Relaxed structures from a DFT study of Sc on Ni's site at the antiphase boundary on (112) in NiAl (Pm-3m)

They can include metastable forms and reference structures, such as a clean host or a free molecule. Learned potentials proposed many of the starting structures, and made any amorphous part.

A guest at one site (Al84Ni83Sc), relaxed in r2SCAN:
168
Lattice="8.1003 0 0 0 9.9208 0 -2.0251 -2.4997 24.6949" pbc="T T T"
Al 2.026 0.831 0.502
Al 6.075 0.829 0.503
Ni 2.025 3.314 0.506
Ni 6.076 3.311 0.503
Al 2.027 5.792 0.499
Al 6.074 5.791 0.5
Ni 2.025 8.27 0.504
Ni 6.075 8.269 0.504
Ni 4.05 1.643 1.672
Ni 0 1.654 1.667
Al 0 4.131 1.664
Al 4.051 4.125 1.669
Ni 0 6.612 1.66
Ni 4.05 6.607 1.669
Al 0 9.093 1.663
Al 4.05 9.086 1.672
Ni 2.024 -0.012 2.834
Ni 6.077 -0.012 2.834
Al 2.027 2.468 2.831
Al 6.074 2.467 2.831
Ni 2.028 4.951 2.828
Ni 6.073 4.95 2.828
Al 2.027 7.43 2.831
Al 6.074 7.429 2.832
Al 0 0.812 3.993
Al 4.051 0.802 4.004
Ni 0 3.289 3.985
Ni 4.05 3.276 3.999
Al 0 5.778 3.98
Al 4.051 5.764 4.003
Ni 4.05 8.239 4.007
Ni 0 8.257 3.985
Ni 2.021 1.632 5.163
Ni 6.08 1.631 5.164
Al 2.03 4.114 5.153
Al 6.072 4.113 5.154
Ni 2.025 6.591 5.161
Ni 6.076 6.591 5.163
Al 2.026 9.071 5.163
Al 6.074 9.07 5.163
Ni 0.001 -0.007 6.326
Ni 4.05 -0.043 6.337
Al 4.051 2.438 6.335
Al 0.001 2.455 6.327
Ni 4.051 4.927 6.341
Ni 0.001 4.954 6.281
Al 0 7.424 6.317
Al 4.05 7.399 6.35
Al 2.016 0.786 7.49
Al 6.084 0.785 7.49
Ni 2.032 3.284 7.465
Ni 6.071 3.283 7.467
Al 2.033 5.762 7.501
Al 6.068 5.761 7.502
Ni 2.018 8.232 7.482
Ni 6.082 8.229 7.483
Al 0.002 4.139 8.553
Al 0 -0.863 8.657
Ni 4.049 1.54 8.675
Ni 0.001 1.651 8.737
Al 4.051 4.07 8.676
Ni 4.05 6.53 8.747
Ni 0.001 6.614 8.654
Al 4.049 9.001 8.677
Ni 2.006 -0.014 9.801
Ni 6.089 -0.023 9.795
Al 2.135 2.447 9.753
Al 5.966 2.44 9.751
Ni 1.967 4.932 9.822
Ni 6.135 4.927 9.822
Al 2.031 7.478 9.826
Al 6.07 7.474 9.825
Al 4.051 0.548 10.96
Al -0.007 0.611 10.986
Al 4.052 5.532 10.98
Al 0 5.921 10.955
Ni 4.053 3.049 11.131
Ni 4.052 7.991 11.112
Ni 0 8.207 11.075
Sc -0.002 3.332 11.209
Ni 2.071 -0.697 12.304
Ni 6.03 -0.693 12.304
Ni 2.087 4.3 12.329
Ni 6.014 4.303 12.334
Al 2.113 1.755 12.416
Al 5.986 1.758 12.418
Al 2.075 6.773 12.42
Al 6.027 6.775 12.42
Al 0 -0.024 13.54
Ni 0.001 7.468 13.528
Al 4.05 0.007 13.581
Ni 0 2.461 13.568
Ni 4.049 2.539 13.641
Al 0 4.995 13.575
Al 4.049 4.979 13.618
Ni 4.05 7.491 13.617
Ni 2.016 0.867 14.693
Ni 6.084 0.868 14.693
Al 2.007 3.369 14.7
Al 6.092 3.37 14.701
Ni 2.029 5.853 14.691
Ni 6.07 5.854 14.691
Al 2.016 8.33 14.703
Al 6.084 8.33 14.703
Ni 0 -0.783 15.881
Ni 4.05 -0.803 15.899
Al 0 1.685 15.891
Al 4.05 1.676 15.887
Ni 4.049 4.146 15.912
Ni 0 4.167 15.905
Al 4.05 6.644 15.895
Al 0 6.655 15.862
Al 2.024 0.031 17.043
Al 6.076 0.031 17.043
Ni 2.024 2.509 17.044
Ni 6.076 2.51 17.044
Al 2.021 4.994 17.039
Al 6.079 4.995 17.038
Ni 2.022 7.47 17.039
Ni 6.078 7.472 17.039
Al 0 -1.628 18.207
Al 4.05 -1.637 18.214
Ni 4.05 0.846 18.208
Ni 0 0.85 18.212
Al 0 3.332 18.216
Al 4.05 3.322 18.221
Ni 0 5.817 18.209
Ni 4.05 5.795 18.21
Ni 2.026 -0.808 19.377
Ni 6.074 -0.808 19.376
Al 2.024 1.672 19.376
Al 6.076 1.672 19.375
Ni 2.027 4.157 19.378
Ni 6.074 4.157 19.378
Al 2.026 6.633 19.372
Al 6.074 6.633 19.371
Al -0.001 0.012 20.54
Al 4.05 0.01 20.541
Ni 0 2.495 20.538
Ni 4.05 2.489 20.542
Al 0 4.974 20.539
Al 4.05 4.971 20.543
Ni 0 7.45 20.532
Ni 4.05 7.451 20.539
Al 2.024 -1.65 21.705
Al 6.076 -1.648 21.704
Ni 2.026 0.829 21.706
Ni 6.074 0.832 21.706
Al 2.024 3.311 21.705
Al 6.076 3.312 21.704
Ni 2.026 5.793 21.704
Ni 6.074 5.795 21.701
Ni 0 -0.83 22.864
Ni 4.05 -0.829 22.869
Al 4.05 1.65 22.87
Al 0 1.651 22.868
Ni 0 4.131 22.866
Ni 4.05 4.13 22.867
Al 0 6.612 22.868
Al 4.05 6.611 22.87
Al 2.023 -0.012 24.036
Al 6.077 -0.009 24.033
Ni 2.025 2.467 24.034
Ni 6.075 2.472 24.034
Al 2.025 4.95 24.033
Al 6.076 4.953 24.029
Ni 2.025 7.43 24.036
Ni 6.075 7.433 24.033

A guest at one site (Al84Ni83Sc), relaxed in r2SCAN:
168
Lattice="8.1003 0 0 0 9.9208 0 -2.0251 -2.4997 24.6949" pbc="T T T"
Al 2.025 0.819 0.497
Al 6.076 0.818 0.5
Ni 2.025 3.299 0.499
Ni 6.075 3.298 0.501
Al 2.026 5.78 0.494
Al 6.075 5.778 0.499
Ni 2.025 8.261 0.496
Ni 6.075 8.257 0.499
Ni 0 1.635 1.66
Ni 4.05 1.634 1.658
Al -0.001 4.113 1.663
Al 4.051 4.114 1.663
Ni 0.001 6.591 1.658
Ni 4.049 6.591 1.66
Al -0.001 9.074 1.659
Al 4.052 9.074 1.658
Ni 2.026 -0.031 2.821
Ni 6.075 -0.035 2.829
Al 6.076 2.446 2.83
Al 2.025 2.45 2.822
Ni 2.026 4.935 2.825
Ni 6.075 4.926 2.836
Al 2.025 7.408 2.818
Al 6.076 7.405 2.823
Al 0 0.785 3.986
Al 4.051 0.785 3.986
Ni 0.002 3.257 3.988
Ni 4.049 3.258 3.988
Al -0.001 5.739 3.99
Al 4.051 5.74 3.99
Ni 0.005 8.217 3.977
Ni 4.046 8.218 3.976
Al 2.026 4.085 5.146
Al 2.025 9.046 5.141
Al 6.076 9.039 5.142
Ni 2.026 1.613 5.153
Ni 6.076 1.595 5.167
Al 6.076 4.073 5.159
Ni 2.025 6.577 5.155
Ni 6.075 6.559 5.157
Ni 0.003 -0.062 6.298
Ni 4.049 -0.061 6.295
Al -0.003 2.413 6.341
Al 4.055 2.413 6.34
Ni 0.001 4.883 6.313
Ni 4.049 4.885 6.313
Al 0.004 7.364 6.31
Al 4.045 7.364 6.309
Al 2.026 0.788 7.446
Ni 6.074 8.173 7.441
Al 6.075 0.764 7.48
Ni 6.076 3.217 7.504
Ni 2.026 3.26 7.467
Al 2.025 5.713 7.462
Al 6.076 5.701 7.475
Ni 2.024 8.228 7.487
Al -0.06 8.961 8.597
Al 4.108 8.963 8.595
Al -0.01 4.041 8.671
Al 4.062 4.042 8.671
Ni -0.018 6.504 8.669
Ni 4.068 6.506 8.668
Ni 0.022 1.545 8.76
Ni 4.029 1.547 8.759
Ni 6.072 -0.14 9.7
Al 2.025 7.243 9.733
Al 6.075 2.491 9.838
Al 2.028 2.627 9.824
Ni 2.026 4.927 9.771
Ni 6.075 4.922 9.775
Al 6.075 7.385 9.805
Sc 2.024 -0.072 10.103
Al -0.012 5.605 10.97
Al 4.063 5.609 10.97
Ni 0.037 8.139 11.043
Ni 4.014 8.143 11.043
Al -0.31 0.702 11.081
Al 4.356 0.708 11.083
Ni 0.004 3.107 11.115
Ni 4.052 3.116 11.119
Ni 6.074 -0.597 12.338
Ni 2.024 4.365 12.279
Ni 6.079 4.401 12.274
Al 2.025 1.844 12.395
Al 2.024 6.842 12.368
Al 6.077 6.847 12.408
Ni 2.024 -0.658 12.493
Al 6.076 1.984 12.525
Al -0.005 0.044 13.613
Al 4.054 0.041 13.613
Ni 4.035 2.549 13.63
Ni 0.016 2.552 13.629
Al -0.001 4.99 13.555
Al 4.052 4.986 13.553
Ni 0.012 7.523 13.564
Ni 4.038 7.518 13.562
Ni 2.026 5.878 14.648
Ni 2.024 0.924 14.71
Ni 6.074 0.917 14.723
Al 2.025 3.412 14.696
Al 6.076 3.426 14.736
Ni 6.075 5.882 14.668
Al 6.075 8.36 14.709
Al 2.025 8.342 14.764
Ni -0.006 -0.763 15.917
Ni 4.056 -0.764 15.918
Al 0.001 1.724 15.899
Al 4.049 1.723 15.9
Ni 0.004 4.204 15.893
Ni 4.047 4.202 15.893
Al 0.001 6.681 15.864
Al 4.049 6.681 15.864
Ni 2.025 2.537 17.045
Al 2.025 5.023 17.028
Al 6.075 5.024 17.034
Ni 6.075 7.493 17.04
Al 2.025 0.058 17.056
Al 6.075 0.056 17.058
Ni 6.075 2.532 17.063
Ni 2.025 7.489 17.058
Al -0.001 -1.613 18.22
Al 4.05 -1.614 18.221
Ni -0.001 0.871 18.218
Ni 4.051 0.871 18.219
Al 0.001 3.353 18.213
Al 4.049 3.353 18.214
Ni 0.001 5.827 18.195
Ni 4.049 5.827 18.195
Ni 2.025 -0.785 19.389
Ni 6.075 -0.789 19.388
Al 2.025 1.69 19.377
Al 6.075 1.689 19.383
Ni 2.025 4.17 19.373
Ni 6.075 4.174 19.373
Al 2.025 6.648 19.376
Al 6.075 6.649 19.371
Al 0 0.024 20.544
Al 4.05 0.023 20.545
Ni 0 2.505 20.536
Ni 4.05 2.505 20.537
Al 0 4.986 20.536
Al 4.049 4.985 20.536
Ni -0.002 7.463 20.54
Ni 4.051 7.461 20.541
Al 2.025 -1.642 21.705
Al 6.075 -1.642 21.705
Ni 2.025 0.839 21.707
Ni 6.075 0.84 21.708
Al 2.025 3.32 21.701
Al 6.075 3.321 21.701
Ni 2.025 5.801 21.703
Ni 6.075 5.8 21.701
Ni 0 -0.829 22.869
Ni 4.05 -0.83 22.868
Al 0 1.653 22.867
Al 4.05 1.652 22.868
Ni 0 4.132 22.862
Ni 4.05 4.132 22.863
Al 0 6.611 22.867
Al 4.05 6.611 22.868
Al 2.026 -0.014 24.03
Al 6.074 -0.014 24.031
Ni 2.026 2.464 24.028
Ni 6.075 2.465 24.029
Al 2.025 4.946 24.029
Al 6.075 4.946 24.028
Ni 2.025 7.429 24.03
Ni 6.076 7.428 24.029

A guest at one site (Al84Ni83Sc), relaxed in r2SCAN:
168
Lattice="8.1003 0 0 0 9.9208 0 -2.0251 -2.4997 24.6949" pbc="T T T"
Al 2.026 0.837 0.495
Al 6.075 0.838 0.494
Ni 2.027 3.32 0.49
Ni 6.073 3.321 0.488
Al 2.027 5.801 0.494
Al 6.073 5.801 0.493
Ni 2.022 8.277 0.5
Ni 6.078 8.279 0.499
Al 0 4.158 1.642
Ni 0.001 1.672 1.658
Ni 4.05 1.669 1.66
Al 4.051 4.152 1.661
Ni 0.001 6.636 1.656
Ni 4.05 6.633 1.679
Al 0 9.11 1.662
Al 4.051 9.109 1.663
Ni 2.017 0.021 2.83
Ni 6.084 0.02 2.83
Al 2.028 2.503 2.818
Al 6.073 2.502 2.817
Ni 2.022 4.982 2.827
Ni 6.079 4.982 2.826
Al 2.022 7.459 2.832
Al 6.078 7.459 2.832
Ni 0 3.342 3.945
Al 4.05 0.847 3.974
Al 0 0.851 3.993
Ni 4.051 3.324 3.991
Al 0 5.819 3.991
Al 4.051 5.806 4.003
Ni 0 8.304 4.013
Ni 4.05 8.276 3.994
Ni 2.035 1.683 5.143
Ni 6.066 1.683 5.143
Al 2.032 4.169 5.164
Al 6.07 4.169 5.164
Ni 2.019 6.64 5.171
Ni 6.082 6.639 5.171
Al 2.011 9.111 5.155
Al 6.09 9.11 5.155
Ni 4.051 -0.02 6.242
Al 0 2.571 6.215
Al 4.051 2.524 6.337
Ni 0 5.029 6.315
Ni 4.051 4.98 6.345
Al 4.05 7.46 6.348
Ni 0 0.075 6.394
Al 0.001 7.482 6.358
Al 2.174 0.834 7.428
Al 5.928 0.834 7.429
Ni 2.008 3.329 7.537
Ni 6.094 3.329 7.538
Al 2.032 5.854 7.503
Al 6.068 5.854 7.504
Ni 2.032 8.316 7.509
Ni 6.069 8.316 7.509
Al 4.051 -0.779 8.699
Al 4.05 4.226 8.676
Al 0.001 4.307 8.665
Ni 4.05 6.692 8.743
Al 0 8.971 8.744
Sc 0.001 1.683 8.781
Ni 4.05 1.754 8.774
Ni 0 6.647 8.781
Ni 2.018 0.19 9.795
Ni 6.083 0.188 9.793
Ni 2.035 5.175 9.807
Ni 6.064 5.172 9.806
Al 2.046 7.623 9.878
Al 6.055 7.621 9.879
Al 2.166 2.783 9.977
Al 5.935 2.78 9.976
Al 4.051 0.711 11.01
Al -0.001 5.5 11.032
Al 4.05 5.667 11.007
Ni 0 2.983 11.115
Ni 4.05 8.165 11.133
Al 0 0.424 11.15
Ni 0.001 7.906 11.177
Ni 4.051 3.169 11.309
Ni 1.983 -0.708 12.275
Ni 6.118 -0.708 12.274
Ni 1.972 4.273 12.253
Ni 6.129 4.274 12.252
Al 1.994 1.763 12.404
Al 6.107 1.764 12.405
Al 1.993 6.727 12.391
Al 6.106 6.726 12.391
Al 4.05 -0.139 13.521
Al 4.05 4.815 13.517
Ni 4.049 7.327 13.539
Al 0 -0.086 13.646
Ni 0 2.427 13.611
Ni 4.05 2.35 13.612
Al -0.001 4.876 13.584
Ni -0.001 7.411 13.617
Ni 2.044 0.796 14.672
Ni 6.056 0.796 14.672
Al 2.028 3.292 14.685
Al 6.072 3.291 14.685
Ni 2.038 5.758 14.653
Ni 6.061 5.76 14.655
Al 2.037 8.246 14.689
Al 6.063 8.246 14.689
Al 4.049 6.566 15.849
Ni -0.001 -0.893 15.903
Ni 4.05 -0.874 15.865
Al 0 1.604 15.879
Al 4.05 1.602 15.882
Ni 0 4.078 15.887
Ni 4.05 4.082 15.866
Al 0 6.559 15.87
Al 2.027 -0.04 17.029
Al 6.072 -0.04 17.029
Ni 2.027 2.439 17.029
Ni 6.072 2.438 17.031
Al 2.028 4.923 17.018
Al 6.072 4.922 17.018
Ni 2.03 7.394 17.025
Ni 6.069 7.392 17.024
Al -0.001 -1.697 18.207
Al 4.05 -1.685 18.195
Ni -0.001 0.784 18.196
Ni 4.05 0.796 18.202
Al 0 3.267 18.203
Al 4.049 3.277 18.197
Ni -0.001 5.74 18.192
Ni 4.05 5.759 18.184
Ni 2.027 -0.849 19.371
Ni 6.073 -0.849 19.372
Al 2.024 1.628 19.361
Al 6.076 1.628 19.362
Ni 2.025 4.114 19.365
Ni 6.074 4.114 19.364
Al 2.025 6.588 19.36
Al 6.075 6.589 19.359
Al -0.001 -0.023 20.529
Al 4.05 -0.019 20.53
Ni 0 2.456 20.53
Ni 4.049 2.464 20.523
Al 0 4.938 20.528
Al 4.049 4.944 20.524
Ni -0.001 7.416 20.53
Ni 4.05 7.423 20.525
Al 2.025 -1.674 21.697
Al 6.075 -1.673 21.696
Ni 2.023 0.806 21.692
Ni 6.076 0.81 21.699
Al 2.025 3.289 21.692
Al 6.075 3.29 21.69
Ni 2.024 5.77 21.695
Ni 6.076 5.77 21.693
Ni -0.001 -0.844 22.858
Ni 4.051 -0.842 22.855
Al 0.002 1.637 22.858
Al 4.047 1.639 22.856
Ni 0.001 4.114 22.855
Ni 4.05 4.116 22.852
Al 0 6.596 22.862
Al 4.05 6.598 22.86
Al 2.026 -0.013 24.023
Al 6.075 -0.013 24.023
Ni 2.025 2.468 24.022
Ni 6.076 2.466 24.014
Al 2.026 4.947 24.029
Al 6.075 4.948 24.022
Ni 2.025 7.426 24.027
Ni 6.076 7.43 24.026

A guest at one site (Al84Ni83Sc), relaxed in r2SCAN:
168
Lattice="8.1003 0 0 0 9.9208 0 -2.0251 -2.4997 24.6949" pbc="T T T"
Al 2.024 0.68 0.504
Al 6.075 0.822 0.507
Sc 2.026 3.316 0.501
Ni 6.075 3.321 0.518
Al 6.076 5.814 0.511
Al 2.026 5.954 0.516
Ni 2.025 8.278 0.515
Ni 6.075 8.279 0.514
Ni 0.032 1.719 1.663
Ni 4.019 1.719 1.664
Ni -0.008 6.658 1.703
Ni 4.06 6.659 1.703
Al -0.01 9.121 1.69
Al 4.061 9.121 1.69
Al -0.136 4.221 1.783
Al 4.187 4.222 1.782
Ni 6.076 0.064 2.846
Ni 2.026 4.949 2.828
Ni 2.026 0.017 2.877
Al 6.076 2.512 2.88
Ni 6.076 5.059 2.943
Al 2.026 7.472 2.876
Al 6.076 7.501 2.87
Al 2.025 2.454 3.034
Al -0.008 0.858 4.047
Al 4.058 0.859 4.047
Ni 0.005 8.309 4.032
Ni 4.046 8.311 4.032
Ni -0.008 3.344 4.066
Ni 4.059 3.344 4.065
Al 0.014 5.84 4.062
Al 4.037 5.841 4.062
Ni 6.076 1.704 5.212
Al 2.026 4.175 5.226
Al 6.076 4.184 5.229
Ni 2.026 6.641 5.208
Ni 6.076 6.671 5.211
Al 2.025 9.127 5.213
Al 6.075 9.146 5.201
Ni 2.025 1.671 5.278
Ni 0.005 0.047 6.389
Ni 4.046 0.046 6.39
Al -0.004 2.519 6.4
Al 4.054 2.519 6.4
Ni 0.007 5.009 6.391
Ni 4.044 5.01 6.391
Al 0 7.485 6.384
Al 4.05 7.485 6.384
Al 6.075 0.877 7.546
Ni 2.025 3.352 7.545
Ni 6.076 3.364 7.534
Al 6.075 5.841 7.544
Ni 2.025 8.309 7.538
Ni 6.076 8.323 7.518
Al 2.025 0.864 7.573
Al 2.025 5.833 7.551
Al -0.001 -0.818 8.723
Al 4.051 -0.818 8.723
Al -0.001 4.143 8.724
Al 4.051 4.143 8.725
Ni 0.003 6.637 8.749
Ni -0.002 1.674 8.761
Ni 4.052 1.673 8.762
Ni 4.047 6.636 8.75
Ni 2.025 0.074 9.847
Ni 6.075 0.078 9.828
Ni 2.025 5.034 9.832
Ni 6.075 5.041 9.825
Al 6.075 7.55 9.85
Al 2.025 2.587 9.863
Al 6.075 2.592 9.858
Al 2.025 7.546 9.86
Al -0.005 0.683 11.005
Al 4.055 0.683 11.007
Al -0.001 5.648 10.998
Al 4.051 5.645 11
Ni 4.05 3.15 11.126
Ni 0 3.151 11.123
Ni -0.002 8.115 11.119
Ni 4.051 8.112 11.121
Ni 2.024 -0.664 12.275
Ni 6.074 -0.654 12.268
Ni 2.025 4.301 12.267
Ni 6.074 4.308 12.261
Al 2.024 1.805 12.385
Al 6.076 1.813 12.385
Al 2.026 6.766 12.386
Al 6.074 6.774 12.382
Al -0.001 -0.097 13.531
Al 4.05 -0.101 13.533
Al -0.001 4.865 13.523
Al 4.05 4.861 13.528
Ni 0 2.414 13.56
Ni 4.049 2.408 13.558
Ni 0 7.376 13.555
Ni 4.05 7.372 13.56
Ni 2.024 0.817 14.636
Ni 6.075 0.818 14.633
Ni 2.025 5.774 14.634
Ni 6.075 5.778 14.632
Al 2.027 3.309 14.659
Al 6.073 3.311 14.659
Al 2.025 8.267 14.666
Al 6.075 8.269 14.665
Al -0.001 1.614 15.834
Al 4.05 1.61 15.837
Ni 0 4.093 15.841
Al 0 6.576 15.834
Al 4.05 6.571 15.843
Ni 0 -0.866 15.853
Ni 4.05 -0.874 15.857
Ni 4.049 4.089 15.852
Al 2.026 -0.035 16.994
Al 6.074 -0.035 16.993
Ni 2.027 2.44 16.987
Ni 6.072 2.441 16.987
Al 2.027 4.928 16.994
Al 6.073 4.929 16.993
Ni 2.022 7.398 16.999
Ni 6.078 7.399 16.998
Al 0 3.28 18.145
Al 0 -1.69 18.168
Al 4.05 -1.697 18.174
Ni 0 0.793 18.155
Ni 4.05 0.784 18.164
Al 4.05 3.268 18.173
Ni 4.05 5.745 18.181
Ni 0 5.758 18.16
Ni 2.018 -0.857 19.334
Ni 6.082 -0.859 19.334
Al 2.029 1.622 19.322
Al 6.071 1.622 19.322
Ni 2.021 4.105 19.334
Ni 6.079 4.105 19.334
Al 2.024 6.577 19.337
Al 6.076 6.577 19.337
Ni 0 2.475 20.436
Al 0 -0.032 20.487
Al 4.05 -0.041 20.484
Ni 4.05 2.438 20.504
Al 0 4.937 20.501
Al 4.05 4.918 20.513
Ni 0 7.422 20.51
Ni 4.05 7.393 20.503
Ni 2.035 0.787 21.649
Ni 6.066 0.787 21.65
Al 2.011 -1.705 21.656
Al 6.089 -1.706 21.656
Al 2.034 3.278 21.67
Al 6.067 3.278 21.67
Ni 2.02 5.744 21.681
Ni 6.08 5.743 21.68
Al 0.001 1.685 22.672
Ni 4.051 -0.928 22.765
Al 4.05 1.622 22.837
Ni 0 4.116 22.838
Al 0 6.582 22.842
Al 4.05 6.553 22.846
Ni 0.001 -0.813 22.887
Ni 4.051 4.07 22.867
Al 2.17 -0.088 23.934
Al 5.931 -0.09 23.934
Al 2.036 4.934 24.025
Al 6.065 4.934 24.026
Ni 2.034 7.397 24.013
Ni 6.065 7.395 24.012
Ni 1.993 2.413 24.051
Ni 6.108 2.413 24.05

A guest at one site (Al84Ni83Sc), relaxed in r2SCAN:
168
Lattice="8.1003 0 0 0 9.9208 0 -2.0251 -2.4997 24.6949" pbc="T T T"
Al 2.015 0.856 0.52
Al 6.086 0.856 0.52
Ni 2.057 3.377 0.499
Ni 6.042 3.377 0.5
Ni 2.015 8.315 0.538
Ni 6.086 8.317 0.538
Al 1.886 5.877 0.612
Al 6.215 5.879 0.611
Ni 0 1.718 1.675
Ni 4.051 1.672 1.704
Al 0 4.167 1.71
Ni 4.051 6.601 1.656
Al 4.05 9.127 1.706
Al 0 9.157 1.701
Ni 0 6.713 1.773
Al 4.05 4.107 1.871
Ni 2.03 0.047 2.868
Ni 6.07 0.048 2.868
Al 2.017 2.511 2.877
Al 6.083 2.512 2.877
Ni 2.015 5.003 2.9
Ni 6.085 5.003 2.9
Al 2.039 7.494 2.891
Al 6.062 7.494 2.89
Al 0 0.873 4.036
Al 4.05 0.854 4.048
Ni 0 3.348 4.037
Ni 0 8.315 4.038
Ni 4.05 8.286 4.033
Ni 4.051 3.312 4.107
Al 0 5.832 4.064
Al 4.051 5.823 4.062
Ni 2.029 1.696 5.219
Ni 6.071 1.696 5.219
Al 2.021 4.175 5.22
Al 6.08 4.175 5.22
Ni 2.032 6.658 5.219
Ni 6.069 6.659 5.219
Al 2.026 9.14 5.205
Al 6.075 9.14 5.205
Ni 0 0.049 6.366
Ni 4.05 0.037 6.389
Al 0 2.52 6.383
Al 4.05 2.507 6.412
Ni 0 5.01 6.386
Ni 4.05 5.001 6.396
Al 0 7.484 6.383
Al 4.05 7.478 6.389
Al 2.022 0.87 7.546
Al 6.078 0.871 7.546
Ni 2.022 3.355 7.538
Ni 6.078 3.355 7.538
Al 2.024 5.834 7.546
Al 6.077 5.834 7.546
Ni 2.028 8.318 7.526
Ni 6.073 8.318 7.527
Al 0 -0.818 8.712
Al 4.05 -0.823 8.721
Ni 0 1.673 8.748
Al 0 4.141 8.72
Al 4.051 4.136 8.725
Ni 0 6.634 8.744
Ni 4.05 6.627 8.747
Ni 4.05 1.668 8.757
Ni 2.024 0.073 9.829
Ni 6.076 0.074 9.828
Ni 2.025 5.032 9.827
Ni 6.075 5.035 9.827
Al 2.024 7.544 9.848
Al 2.023 2.583 9.855
Al 6.078 2.584 9.858
Al 6.077 7.546 9.851
Al 0 0.681 10.998
Al 4.05 0.676 11.002
Al 0 5.643 10.994
Al 4.049 5.639 10.997
Ni 0.002 3.15 11.117
Ni 4.049 3.144 11.113
Ni 0.002 8.109 11.112
Ni 4.048 8.105 11.11
Ni 2.027 -0.663 12.267
Ni 6.073 -0.668 12.265
Ni 2.027 4.297 12.264
Ni 6.073 4.292 12.26
Al 2.026 1.802 12.38
Al 6.075 1.798 12.383
Al 2.025 6.766 12.375
Al 6.075 6.761 12.379
Al -0.002 -0.104 13.525
Al 4.051 -0.102 13.529
Ni 0.001 2.407 13.55
Al -0.003 4.857 13.519
Al 4.052 4.859 13.522
Ni -0.001 7.368 13.549
Ni 4.051 7.369 13.547
Ni 4.05 2.41 13.55
Ni 2.025 0.814 14.63
Ni 6.076 0.808 14.633
Ni 2.025 5.774 14.62
Ni 6.075 5.769 14.629
Al 2.025 3.305 14.652
Al 6.076 3.301 14.657
Al 2.025 8.265 14.656
Al 6.075 8.26 14.665
Ni 0.002 -0.876 15.849
Al -0.001 1.607 15.831
Al 4.051 1.608 15.831
Ni -0.003 4.087 15.838
Ni 4.053 4.086 15.839
Al -0.003 6.571 15.831
Al 4.053 6.571 15.831
Ni 4.048 -0.876 15.851
Al 2.025 -0.036 16.988
Al 6.075 -0.042 16.994
Ni 2.025 2.44 16.981
Ni 6.075 2.431 16.991
Al 2.025 4.934 16.965
Al 6.075 4.922 16.993
Ni 2.025 7.405 16.988
Ni 6.075 7.393 17.01
Al 0.001 -1.699 18.172
Al 4.049 -1.699 18.172
Ni 0.007 0.783 18.158
Ni 4.043 0.784 18.158
Al -0.005 3.267 18.157
Al 4.054 3.267 18.157
Ni 0.004 5.746 18.158
Ni 4.046 5.746 18.158
Ni 6.075 -0.873 19.339
Ni 2.025 -0.844 19.344
Al 2.025 1.619 19.315
Al 6.075 1.609 19.312
Ni 2.025 4.13 19.27
Ni 6.075 4.093 19.34
Al 2.025 6.588 19.329
Al 6.075 6.569 19.341
Al 0.013 -0.053 20.487
Al 4.036 -0.052 20.486
Ni -0.01 2.438 20.477
Ni 4.06 2.438 20.477
Al -0.008 4.93 20.5
Al 4.058 4.93 20.5
Ni 0.005 7.394 20.508
Ni 4.045 7.395 20.509
Al 2.025 3.335 21.506
Ni 6.075 0.728 21.603
Al 2.025 -1.686 21.67
Al 6.075 -1.715 21.675
Ni 2.025 0.84 21.721
Al 6.075 3.274 21.667
Ni 6.075 5.724 21.702
Ni 2.025 5.77 21.673
Ni -0.01 -0.875 22.839
Ni 4.06 -0.874 22.839
Al -0.14 1.563 22.766
Al 4.189 1.564 22.765
Ni 0.033 4.064 22.877
Ni 4.018 4.065 22.878
Al -0.011 6.586 22.857
Al 4.061 6.586 22.857
Al 2.024 -0.166 24.028
Al 6.075 -0.025 24.034
Sc 2.025 2.471 24.036
Ni 6.075 2.471 24.036
Al 6.075 4.967 24.038
Al 2.026 5.108 24.044
Ni 2.025 7.431 24.036
Ni 6.075 7.431 24.036
